Relaxed structures from a DFT study of Ti on Ga's site at the intrinsic stacking fault on (111) in GaSb (F-43m)

They can include metastable forms and reference structures, such as a clean host or a free molecule. Learned potentials proposed many of the starting structures, and made any amorphous part.

A guest at one site (Ga95Sb96Ti, charge +1), relaxed in r2SCAN:
192
Lattice="13.009 -7.5107 0 0 15.0215 0 0 0 28.3559" pbc="T T T"
Sb 6.505 -3.756 2.635
Sb 10.841 -3.755 2.635
Sb 0 0 2.635
Sb 4.336 0 2.635
Sb 8.673 0 2.635
Sb 2.168 3.755 2.635
Sb 6.504 3.755 2.635
Sb 10.84 3.755 2.635
Sb 0 7.511 2.635
Sb 4.336 7.511 2.635
Sb 8.672 7.511 2.635
Sb 2.168 11.266 2.635
Ga 8.673 -5.007 3.515
Ga 2.169 -1.252 3.515
Ga 6.505 -1.252 3.514
Ga 10.842 -1.252 3.515
Ga 0 2.504 3.515
Ga 4.337 2.504 3.515
Ga 8.673 2.504 3.515
Ga 2.169 6.259 3.514
Ga 6.504 6.259 3.515
Ga 10.841 6.259 3.514
Ga 0 10.015 3.515
Ga 4.337 10.015 3.515
Sb 8.671 -5.007 6.172
Sb 2.168 -1.251 6.172
Sb 6.505 -1.252 6.171
Sb 10.84 -1.251 6.172
Sb 0.001 2.503 6.172
Sb 4.335 2.503 6.172
Sb 8.673 2.504 6.172
Sb 2.168 6.26 6.171
Sb 6.505 6.259 6.172
Sb 10.84 6.258 6.171
Sb 0 10.013 6.172
Sb 4.336 10.013 6.172
Ga 10.841 -6.259 7.049
Ga 4.337 -2.503 7.049
Ga 6.505 1.251 7.049
Ga 0.001 5.007 7.049
Ga 4.336 5.007 7.049
Ga 0 12.518 7.049
Ga 8.673 -2.504 7.051
Ga 2.168 1.252 7.054
Ga 10.841 1.252 7.053
Ga 8.673 5.007 7.051
Ga 2.168 8.763 7.051
Ga 6.505 8.763 7.053
Sb 8.67 -2.503 9.707
Sb 13 -2.498 9.708
Sb 2.167 1.251 9.714
Sb 6.513 1.256 9.707
Sb 10.84 1.251 9.709
Sb 4.344 5.013 9.707
Sb 8.674 5.008 9.707
Sb 13.007 4.996 9.707
Sb 2.168 8.76 9.707
Sb 6.504 8.762 9.709
Sb 10.83 8.767 9.707
Sb 4.337 12.507 9.708
Ga 6.508 -3.758 10.596
Ga 10.837 -3.753 10.595
Ga 4.35 -0.008 10.573
Ga 8.676 -0.002 10.597
Ga 2.168 3.771 10.573
Ga 6.509 3.758 10.595
Ga 10.837 3.753 10.597
Ga -0.001 7.515 10.596
Ga 4.337 7.515 10.597
Ga 8.669 7.509 10.597
Ga 12.995 7.503 10.572
Ga 2.168 11.261 10.595
Sb 10.835 -3.752 13.266
Sb 4.373 -0.021 13.262
Sb 8.682 -0.005 13.267
Sb 13.007 0.011 13.267
Sb 10.832 3.749 13.267
Sb 2.168 3.798 13.262
Sb 6.512 3.759 13.266
Sb 4.337 7.522 13.267
Sb 8.662 7.507 13.267
Sb 12.969 7.487 13.261
Sb 2.169 11.259 13.266
Sb 6.513 11.259 13.267
Ti 2.166 1.251 14.146
Ga 8.669 -2.502 14.177
Ga 12.978 -2.48 14.182
Ga 6.54 1.267 14.182
Ga 10.84 1.252 14.179
Ga 4.368 5.031 14.182
Ga 8.676 5.01 14.177
Ga 13.004 4.968 14.183
Ga 2.167 8.759 14.177
Ga 6.504 8.763 14.18
Ga 10.805 8.777 14.183
Ga 4.341 12.479 14.183
Sb 8.674 -2.504 16.841
Sb 13.005 -2.496 16.844
Sb 2.169 1.252 16.837
Sb 6.513 1.253 16.844
Sb 10.841 1.252 16.84
Sb 4.341 5.014 16.843
Sb 8.672 5.007 16.841
Sb 13.006 5.001 16.844
Sb 2.169 8.764 16.841
Sb 6.505 8.763 16.841
Sb 10.833 8.763 16.844
Sb 4.341 12.511 16.844
Ga 6.513 -3.758 17.736
Ga 10.84 -3.754 17.734
Ga 4.363 -0.014 17.742
Ga 8.68 -0.004 17.736
Ga 2.169 3.785 17.742
Ga 6.507 3.757 17.734
Ga 10.835 3.752 17.736
Ga 0.002 7.519 17.736
Ga 4.336 7.519 17.736
Ga 8.667 7.506 17.736
Ga 12.986 7.497 17.743
Ga 2.169 11.265 17.735
Sb 10.84 -3.755 20.383
Sb 0 0 20.391
Sb 4.336 0 20.39
Sb 8.674 0 20.384
Sb 13.008 0.001 20.384
Sb 2.168 3.755 20.39
Sb 6.506 3.756 20.383
Sb 10.84 3.753 20.384
Sb 4.337 7.512 20.384
Sb 8.671 7.511 20.384
Sb 2.168 11.264 20.383
Sb 6.505 11.264 20.384
Ga 8.674 -5.008 21.269
Ga 13.006 -5.005 21.269
Ga 6.51 -1.255 21.266
Ga 10.842 -1.252 21.269
Ga 4.34 2.506 21.269
Ga 8.672 2.503 21.269
Ga 2.168 6.265 21.266
Ga 6.504 6.258 21.268
Ga 10.836 6.256 21.266
Ga 0 10.015 21.269
Ga 4.337 10.015 21.269
Ga 2.168 13.765 21.269
Sb 8.673 -5.007 23.92
Sb 2.168 -1.252 23.921
Sb 6.504 -1.252 23.919
Sb 10.841 -1.252 23.92
Sb 0 2.504 23.921
Sb 4.336 2.503 23.921
Sb 8.672 2.503 23.92
Sb 2.168 6.258 23.919
Sb 6.504 6.259 23.92
Sb 10.841 6.259 23.919
Sb 0 10.014 23.92
Sb 4.336 10.014 23.92
Ga 10.841 -6.259 24.802
Ga 4.337 -2.504 24.802
Ga 8.673 -2.504 24.801
Ga 2.168 1.252 24.802
Ga 6.505 1.252 24.802
Ga 10.841 1.252 24.802
Ga 0 5.008 24.802
Ga 4.337 5.008 24.802
Ga 8.673 5.007 24.802
Ga 2.168 8.763 24.801
Ga 6.505 8.762 24.802
Ga 0 12.518 24.802
Sb 10.84 -6.259 27.455
Sb 4.337 -2.504 27.455
Sb 8.672 -2.503 27.455
Sb 2.168 1.252 27.455
Sb 6.504 1.251 27.455
Sb 10.841 1.252 27.455
Sb 0 5.007 27.455
Sb 4.336 5.007 27.455
Sb 8.673 5.007 27.455
Sb 2.168 8.762 27.455
Sb 6.504 8.762 27.455
Sb -0.001 12.518 27.455
Ga 6.505 -3.756 28.336
Ga 10.841 -3.755 28.335
Ga 0 0 28.336
Ga 4.337 0 28.336
Ga 8.673 0 28.336
Ga 2.168 3.755 28.336
Ga 6.505 3.755 28.335
Ga 10.841 3.755 28.336
Ga 0 7.511 28.336
Ga 4.337 7.511 28.336
Ga 8.673 7.511 28.336
Ga 2.168 11.266 28.335

A guest at one site (Ga95Sb96Ti, charge +1), relaxed in r2SCAN:
192
Lattice="13.009 -7.5107 0 0 15.0215 0 0 0 28.3559" pbc="T T T"
Sb 6.504 -3.755 2.632
Sb 10.84 -3.754 2.631
Sb 0 0 2.631
Sb 4.338 -0.001 2.631
Sb 8.673 0 2.631
Sb 2.169 3.757 2.631
Sb 6.505 3.756 2.632
Sb 10.84 3.754 2.631
Sb 0 7.51 2.632
Sb 4.336 7.511 2.631
Sb 8.671 7.51 2.631
Sb 2.169 11.265 2.632
Ga 8.674 -5.007 3.508
Ga 2.169 -1.252 3.507
Ga 6.506 -1.252 3.512
Ga 10.841 -1.25 3.512
Ga 0.001 2.504 3.507
Ga 4.336 2.503 3.508
Ga 8.673 2.502 3.512
Ga 2.169 6.26 3.512
Ga 6.504 6.259 3.512
Ga 10.841 6.259 3.508
Ga 0.001 10.015 3.508
Ga 4.338 10.013 3.512
Sb 8.663 -5.002 6.168
Sb 2.175 -1.256 6.168
Sb 6.506 -1.253 6.17
Sb 10.841 -1.25 6.17
Sb 0 2.51 6.168
Sb 4.346 2.509 6.167
Sb 8.671 2.502 6.17
Sb 2.168 6.26 6.17
Sb 6.503 6.258 6.17
Sb 10.834 6.255 6.168
Sb 0 10.003 6.167
Sb 4.338 10.013 6.17
Ga 10.835 -6.255 7.023
Ga 2.174 1.255 7.024
Ga 0 12.511 7.022
Ga 4.343 -2.507 7.053
Ga 8.675 -2.499 7.054
Ga 6.507 1.248 7.054
Ga 10.837 1.252 7.054
Ga 0.001 5.014 7.053
Ga 4.335 5.011 7.054
Ga 8.667 5.003 7.053
Ga 2.173 8.763 7.054
Ga 6.503 8.759 7.054
Sb 4.343 -2.508 9.708
Sb 8.666 -2.498 9.709
Sb 10.841 1.242 9.709
Sb 2.194 1.267 9.703
Sb 6.512 1.255 9.709
Sb 0 5.014 9.708
Sb 4.344 5.012 9.709
Sb 8.666 5.002 9.708
Sb 2.17 8.753 9.709
Sb 6.497 8.767 9.709
Sb 10.814 8.776 9.702
Sb -0.001 12.488 9.701
Ga 6.509 -3.757 10.615
Ga 10.838 -3.722 10.617
Ti -0.001 0 10.622
Ga 4.367 -0.015 10.618
Ga 8.672 0 10.618
Ga 10.813 3.735 10.619
Ga 2.172 3.789 10.619
Ga 6.5 3.753 10.615
Ga 0.001 7.514 10.615
Ga 4.337 7.511 10.618
Ga 8.641 7.495 10.619
Ga 2.195 11.247 10.618
Sb 6.503 -3.755 13.28
Sb 10.837 -3.749 13.281
Sb 0 0 13.301
Sb 4.344 -0.001 13.281
Sb 8.672 0 13.28
Sb 10.836 3.749 13.282
Sb 2.171 3.762 13.282
Sb 6.505 3.755 13.279
Sb 0 7.509 13.279
Sb 4.336 7.51 13.28
Sb 8.665 7.51 13.282
Sb 2.172 11.259 13.281
Ga 10.81 -6.242 14.193
Ga 8.665 -2.502 14.179
Ga 13.007 -2.503 14.178
Ga 10.841 1.244 14.178
Ga 2.198 1.268 14.193
Ga 6.509 1.255 14.179
Ga 4.342 5.009 14.179
Ga 8.67 5.005 14.178
Ga 2.166 8.755 14.179
Ga 6.498 8.766 14.179
Ga -0.001 12.482 14.193
Ga 4.336 12.516 14.177
Sb 4.339 -2.505 16.842
Sb 8.673 -2.502 16.843
Sb 6.507 1.252 16.843
Sb 10.841 1.251 16.843
Sb 0.001 5.009 16.842
Sb 4.338 5.009 16.843
Sb 8.672 5.006 16.842
Sb 2.17 8.762 16.843
Sb 6.504 8.763 16.843
Sb 10.839 -6.257 16.854
Sb 2.172 1.254 16.854
Sb 0.001 12.515 16.854
Ga 6.508 -3.756 17.731
Ga 10.843 -3.748 17.733
Ga 0.002 0.001 17.734
Ga 4.344 -0.004 17.733
Ga 8.674 0.001 17.732
Ga 2.169 3.763 17.733
Ga 6.504 3.755 17.732
Ga 10.836 3.753 17.733
Ga 0.002 7.513 17.731
Ga 4.338 7.511 17.733
Ga 8.668 7.507 17.733
Ga 2.176 11.264 17.733
Sb 6.505 -3.756 20.381
Sb 10.841 -3.755 20.382
Sb 0 0 20.384
Sb 4.337 -0.001 20.382
Sb 8.673 0 20.382
Sb 2.168 3.756 20.382
Sb 6.505 3.755 20.381
Sb 10.841 3.755 20.382
Sb 0 7.51 20.381
Sb 4.337 7.51 20.382
Sb 8.673 7.51 20.382
Sb 2.169 11.266 20.382
Ga 8.673 -5.007 21.262
Ga 2.17 -1.252 21.264
Ga 6.506 -1.253 21.263
Ga 10.842 -1.251 21.263
Ga 0.001 2.504 21.264
Ga 4.337 2.504 21.262
Ga 8.672 2.503 21.263
Ga 2.169 6.26 21.263
Ga 6.505 6.258 21.263
Ga 10.841 6.259 21.263
Ga 0.001 10.014 21.262
Ga 4.338 10.014 21.263
Sb 8.673 -5.007 23.915
Sb 2.169 -1.252 23.917
Sb 6.505 -1.252 23.916
Sb 10.841 -1.252 23.916
Sb 0 2.504 23.917
Sb 4.337 2.503 23.915
Sb 8.673 2.504 23.916
Sb 2.168 6.259 23.916
Sb 6.505 6.259 23.917
Sb 10.841 6.259 23.917
Sb 0 10.014 23.915
Sb 4.337 10.014 23.916
Ga 10.842 -6.259 24.797
Ga 4.338 -2.504 24.798
Ga 8.674 -2.504 24.796
Ga 2.169 1.252 24.797
Ga 6.505 1.252 24.796
Ga 10.842 1.252 24.796
Ga 0.001 5.008 24.798
Ga 4.337 5.007 24.796
Ga 8.673 5.007 24.798
Ga 2.169 8.763 24.796
Ga 6.506 8.763 24.796
Ga 0.001 12.518 24.797
Sb 10.841 -6.259 27.451
Sb 4.337 -2.504 27.453
Sb 8.673 -2.504 27.451
Sb 2.169 1.252 27.452
Sb 6.505 1.252 27.451
Sb 10.841 1.251 27.451
Sb 0 5.007 27.452
Sb 4.337 5.007 27.451
Sb 8.673 5.007 27.452
Sb 2.168 8.762 27.451
Sb 6.505 8.763 27.451
Sb 0 12.517 27.451
Ga 6.506 -3.756 28.332
Ga 10.841 -3.755 28.331
Ga 0.001 0 28.33
Ga 4.338 0 28.331
Ga 8.673 0 28.33
Ga 2.169 3.756 28.331
Ga 6.505 3.755 28.332
Ga 10.842 3.755 28.331
Ga 0.001 7.512 28.332
Ga 4.337 7.511 28.33
Ga 8.673 7.511 28.331
Ga 2.169 11.266 28.331

A guest at one site (Ga95Sb96Ti, charge +1), relaxed in r2SCAN:
192
Lattice="13.009 -7.5107 0 0 15.0215 0 0 0 28.3559" pbc="T T T"
Sb 6.504 -3.755 2.638
Sb 10.841 -3.756 2.638
Sb 0 0 2.638
Sb 4.336 0 2.638
Sb 8.673 0 2.64
Sb 2.168 3.755 2.638
Sb 6.505 3.756 2.638
Sb 10.841 3.755 2.638
Sb 0 7.51 2.638
Sb 4.337 7.511 2.64
Sb 8.673 7.51 2.638
Sb 2.168 11.266 2.638
Ga 8.673 -5.007 3.519
Ga 2.169 -1.252 3.52
Ga 6.505 -1.252 3.52
Ga 10.842 -1.252 3.52
Ga 0.001 2.504 3.52
Ga 4.337 2.504 3.518
Ga 8.673 2.504 3.52
Ga 2.169 6.259 3.52
Ga 6.505 6.259 3.52
Ga 10.842 6.259 3.519
Ga 0.001 10.014 3.518
Ga 4.337 10.015 3.52
Sb 8.673 -5.007 6.174
Sb 2.168 -1.252 6.175
Sb 6.505 -1.252 6.175
Sb 10.841 -1.252 6.175
Sb 0 2.503 6.175
Sb 4.337 2.503 6.174
Sb 8.673 2.503 6.175
Sb 2.169 6.259 6.175
Sb 6.505 6.259 6.175
Sb 10.841 6.259 6.175
Sb 0 10.014 6.174
Sb 4.337 10.014 6.175
Ga 10.842 -6.259 7.054
Ga 4.337 -2.503 7.055
Ga 8.674 -2.504 7.055
Ga 2.169 1.252 7.054
Ga 6.505 1.252 7.055
Ga 10.842 1.252 7.055
Ga 0.001 5.007 7.054
Ga 4.337 5.007 7.055
Ga 8.674 5.008 7.055
Ga 2.169 8.763 7.055
Ga 6.506 8.763 7.055
Ga 0.001 12.518 7.054
Sb 10.842 -6.26 9.71
Sb 4.338 -2.505 9.71
Sb 8.672 -2.503 9.71
Sb 2.168 1.251 9.71
Sb 6.505 1.251 9.71
Sb 10.841 1.251 9.71
Sb 0 5.008 9.71
Sb 4.337 5.008 9.71
Sb 8.672 5.006 9.71
Sb 2.169 8.761 9.71
Sb 6.504 8.762 9.71
Sb 0 12.519 9.71
Ga 6.506 -3.756 10.594
Ga 10.842 -3.755 10.591
Ga 0.001 0 10.597
Ga 4.337 0 10.591
Ga 8.673 0 10.595
Ga 2.169 3.755 10.591
Ga 6.504 3.755 10.594
Ga 10.842 3.755 10.591
Ga 0.001 7.512 10.594
Ga 4.337 7.511 10.595
Ga 8.673 7.511 10.591
Ga 2.169 11.266 10.591
Sb 6.507 -3.757 13.266
Sb 10.841 -3.745 13.267
Sb 0 0 13.274
Sb 4.346 -0.005 13.268
Sb 8.673 0 13.268
Sb 10.832 3.75 13.267
Sb 2.169 3.766 13.268
Sb 6.503 3.754 13.266
Sb 0 7.513 13.266
Sb 4.337 7.511 13.268
Sb 8.664 7.505 13.267
Sb 2.178 11.26 13.267
Ga 10.827 -6.252 14.135
Ga 2.181 1.259 14.136
Ga 0 12.502 14.135
Ga 4.34 -2.507 14.16
Ga 8.669 -2.502 14.16
Ga 10.84 1.247 14.16
Ga 6.508 1.253 14.16
Ga -0.001 5.012 14.16
Ga 4.339 5.009 14.16
Ga 8.668 5.004 14.16
Ga 2.168 8.758 14.16
Ga 6.5 8.764 14.16
Sb 10.795 -6.233 16.823
Sb 4.343 -2.508 16.828
Sb 8.663 -2.496 16.828
Sb 10.84 1.239 16.829
Sb 2.215 1.278 16.825
Sb 6.516 1.256 16.829
Sb 0 5.014 16.828
Sb 4.346 5.014 16.829
Sb 8.665 5.003 16.828
Sb 2.171 8.75 16.828
Sb 6.493 8.768 16.829
Sb 0 12.464 16.823
Ga 6.508 -3.757 17.734
Ga 10.834 -3.714 17.74
Ti 0 0 17.675
Ga 4.376 -0.016 17.741
Ga 8.673 0 17.737
Ga 10.808 3.729 17.74
Ga 2.175 3.797 17.741
Ga 6.501 3.753 17.735
Ga 0.001 7.514 17.734
Ga 4.337 7.511 17.737
Ga 8.634 7.495 17.74
Ga 2.201 11.239 17.74
Sb 6.504 -3.755 20.383
Sb 10.834 -3.751 20.387
Sb 0.001 0 20.374
Sb 4.344 0.004 20.387
Sb 8.674 0 20.384
Sb 10.841 3.748 20.387
Sb 2.176 3.76 20.387
Sb 6.506 3.756 20.383
Sb 0.001 7.509 20.383
Sb 4.337 7.511 20.384
Sb 8.666 7.514 20.387
Sb 2.169 11.258 20.387
Ga 8.668 -5.004 21.273
Ga 2.191 -1.265 21.275
Ga 6.511 -1.255 21.274
Ga 10.842 -1.246 21.274
Ga 0.001 2.529 21.275
Ga 4.342 2.506 21.274
Ga 8.668 2.501 21.274
Ga 10.82 6.247 21.275
Ga 2.169 6.265 21.274
Ga 6.501 6.256 21.274
Ga 0.001 10.009 21.273
Ga 4.343 10.012 21.274
Sb 8.671 -5.006 23.923
Sb 2.167 -1.251 23.925
Sb 6.506 -1.251 23.924
Sb 10.839 -1.251 23.924
Sb 0 2.501 23.925
Sb 4.339 2.504 23.924
Sb 8.673 2.502 23.924
Sb 2.169 6.26 23.924
Sb 6.503 6.259 23.924
Sb 10.842 6.26 23.925
Sb 0 10.012 23.923
Sb 4.337 10.012 23.924
Ga 10.838 -6.257 24.806
Ga 4.34 -2.506 24.804
Ga 8.673 -2.504 24.809
Ga 2.172 1.254 24.806
Ga 6.505 1.251 24.809
Ga 10.841 1.252 24.809
Ga 0 5.011 24.804
Ga 4.337 5.007 24.809
Ga 8.669 5.005 24.804
Ga 2.169 8.763 24.809
Ga 6.505 8.762 24.809
Ga 0.001 12.514 24.806
Sb 10.841 -6.259 27.458
Sb 4.335 -2.503 27.457
Sb 8.672 -2.504 27.46
Sb 2.168 1.251 27.458
Sb 6.505 1.252 27.46
Sb 10.841 1.251 27.46
Sb 0 5.005 27.457
Sb 4.337 5.007 27.46
Sb 8.674 5.008 27.457
Sb 2.168 8.762 27.46
Sb 6.504 8.762 27.46
Sb 0 12.518 27.458
Ga 6.504 -3.755 28.34
Ga 10.841 -3.755 28.341
Ga 0.001 0 28.341
Ga 4.337 0 28.341
Ga 8.673 0 28.343
Ga 2.169 3.755 28.341
Ga 6.506 3.756 28.34
Ga 10.842 3.755 28.341
Ga 0 7.51 28.34
Ga 4.337 7.511 28.343
Ga 8.673 7.511 28.341
Ga 2.169 11.266 28.341

A guest at one site (Ga95Sb96Ti, charge +1), relaxed in r2SCAN:
192
Lattice="13.009 -7.5107 0 0 15.0215 0 0 0 28.3559" pbc="T T T"
Ga 4.366 -0.016 0.007
Ga 2.169 3.789 0.007
Ga 12.983 7.495 0.007
Sb 6.505 -3.757 2.645
Sb 10.839 -3.754 2.646
Sb 8.674 0 2.645
Sb 6.507 3.757 2.646
Sb 10.841 3.753 2.646
Sb -0.001 7.512 2.645
Sb 4.338 7.512 2.646
Sb 8.671 7.511 2.646
Sb 2.169 11.264 2.646
Sb -0.001 -0.001 2.655
Sb 4.337 -0.001 2.655
Sb 2.168 3.756 2.655
Ga 8.674 -5.008 3.531
Ga 13.006 -5.004 3.531
Ga 6.512 -1.255 3.53
Ga 10.842 -1.251 3.531
Ga 4.341 2.506 3.531
Ga 8.673 2.503 3.531
Ga 2.169 6.267 3.53
Ga 6.504 6.26 3.531
Ga 10.835 6.255 3.53
Ga 0 10.015 3.531
Ga 4.338 10.015 3.531
Ga 2.169 13.765 3.531
Sb 8.673 -5.007 6.182
Sb 2.168 -1.252 6.183
Sb 6.504 -1.252 6.182
Sb 10.841 -1.252 6.182
Sb 0 2.504 6.183
Sb 4.336 2.503 6.183
Sb 8.673 2.503 6.183
Sb 2.168 6.259 6.182
Sb 6.505 6.259 6.183
Sb 10.841 6.259 6.182
Sb 0 10.014 6.182
Sb 4.337 10.014 6.183
Ga 10.841 -6.259 7.064
Ga 4.337 -2.504 7.064
Ga 8.674 -2.504 7.063
Ga 2.169 1.252 7.065
Ga 6.506 1.252 7.064
Ga 10.841 1.252 7.065
Ga 0 5.008 7.064
Ga 4.337 5.008 7.064
Ga 8.673 5.007 7.064
Ga 2.169 8.763 7.064
Ga 6.505 8.763 7.065
Ga 0 12.517 7.064
Sb 10.841 -6.26 9.716
Sb 4.337 -2.504 9.716
Sb 8.673 -2.504 9.715
Sb 2.168 1.251 9.716
Sb 6.505 1.251 9.716
Sb 10.841 1.251 9.716
Sb 0 5.007 9.716
Sb 4.336 5.007 9.716
Sb 8.673 5.007 9.715
Sb 2.168 8.762 9.715
Sb 6.505 8.762 9.716
Sb 0 12.517 9.716
Ga 6.506 -3.756 10.601
Ga 10.842 -3.756 10.599
Ga 0.001 0 10.601
Ga 4.337 0 10.601
Ga 8.674 0 10.601
Ga 2.169 3.755 10.601
Ga 6.505 3.755 10.6
Ga 10.841 3.755 10.601
Ga 0.001 7.511 10.601
Ga 4.337 7.511 10.601
Ga 8.673 7.51 10.601
Ga 2.169 11.266 10.6
Sb 6.504 -3.756 13.271
Sb 10.84 -3.756 13.269
Sb 0 -0.001 13.271
Sb 4.336 -0.001 13.271
Sb 8.672 -0.001 13.27
Sb 2.168 3.755 13.271
Sb 6.505 3.755 13.27
Sb 10.84 3.755 13.271
Sb 0 7.51 13.271
Sb 4.336 7.51 13.271
Sb 8.672 7.51 13.271
Sb 2.168 11.265 13.27
Ga 8.672 -2.505 14.159
Ga 2.167 1.25 14.158
Ga 6.503 1.251 14.158
Ga 10.84 1.25 14.158
Ga -0.001 5.006 14.158
Ga 4.335 5.006 14.158
Ga 8.671 5.006 14.16
Ga 2.167 8.761 14.159
Ga 6.503 8.761 14.158
Ga 10.84 8.762 14.158
Ga -0.001 12.516 14.158
Ga 4.335 12.517 14.158
Sb 10.84 -6.26 16.829
Sb 4.339 -2.504 16.829
Sb 8.674 -2.503 16.829
Sb 2.169 1.252 16.829
Sb 6.507 1.251 16.829
Sb 10.842 1.252 16.828
Sb 0.001 5.009 16.828
Sb 4.338 5.009 16.829
Sb 8.674 5.007 16.83
Sb 2.169 8.762 16.829
Sb 6.506 8.763 16.828
Sb 0 12.517 16.829
Ga 6.508 -3.756 17.713
Ga 10.844 -3.755 17.709
Ga 0.001 0 17.709
Ga 4.339 0 17.709
Ga 8.676 0 17.713
Ga 2.17 3.757 17.709
Ga 6.505 3.755 17.71
Ga 10.842 3.754 17.714
Ga 0.001 7.513 17.713
Ga 4.339 7.513 17.714
Ga 8.673 7.511 17.714
Ga 2.17 11.268 17.709
Sb 6.507 -3.756 20.368
Sb 10.831 -3.75 20.366
Sb 4.343 -0.004 20.367
Sb 8.674 -0.001 20.368
Sb 2.168 3.763 20.367
Sb 6.513 3.76 20.367
Sb 10.839 3.754 20.369
Sb 0 7.513 20.368
Sb 4.337 7.513 20.368
Sb 8.671 7.509 20.369
Sb 13.002 7.506 20.367
Sb 2.168 11.255 20.366
Ga 13.005 -5.005 21.22
Ga 4.341 2.506 21.222
Ga 2.169 13.764 21.221
Ga 6.512 -1.255 21.252
Ga 10.844 -1.248 21.251
Ga 8.675 2.5 21.252
Ga 13.005 2.505 21.253
Ga 2.169 6.267 21.251
Ga 6.503 6.262 21.253
Ga 10.835 6.255 21.252
Ga 4.342 10.015 21.252
Ga 8.672 10.01 21.252
Sb 8.665 -5.003 23.908
Sb 12.977 -4.989 23.902
Sb 6.512 -1.256 23.908
Sb 10.834 -1.245 23.908
Sb 4.367 2.522 23.905
Sb 8.681 2.507 23.909
Sb 2.168 6.267 23.908
Sb 6.512 6.264 23.909
Sb 10.833 6.254 23.908
Sb 0 10.005 23.909
Sb 4.339 10.005 23.908
Sb 2.168 13.732 23.902
Ga 8.678 -2.505 24.809
Ga 13.006 -2.467 24.814
Ga 6.538 1.237 24.815
Ti 2.167 1.251 24.798
Ga 10.841 1.252 24.812
Ga 4.34 5.044 24.815
Ga 8.668 5.004 24.81
Ga 12.98 4.986 24.814
Ga 10.808 8.747 24.814
Ga 2.169 8.768 24.809
Ga 6.505 8.763 24.812
Ga 4.366 12.497 24.814
Sb 10.835 -6.255 27.464
Sb 8.673 -2.503 27.46
Sb 13.003 -2.499 27.464
Sb 2.17 1.253 27.489
Sb 6.512 1.256 27.464
Sb 10.842 1.252 27.461
Sb 4.344 5.011 27.464
Sb 8.673 5.008 27.46
Sb 2.169 8.762 27.46
Sb 6.506 8.763 27.461
Sb 0.001 12.511 27.464
Sb 4.337 12.51 27.464
Ga 6.511 -3.757 28.35
Ga 10.837 -3.753 28.352
Ga 8.679 -0.002 28.351
Ga 6.51 3.758 28.353
Ga 10.837 3.754 28.351
Ga 0.002 7.517 28.35
Ga 4.338 7.517 28.351
Ga 8.669 7.508 28.351
Ga 2.169 11.262 28.352
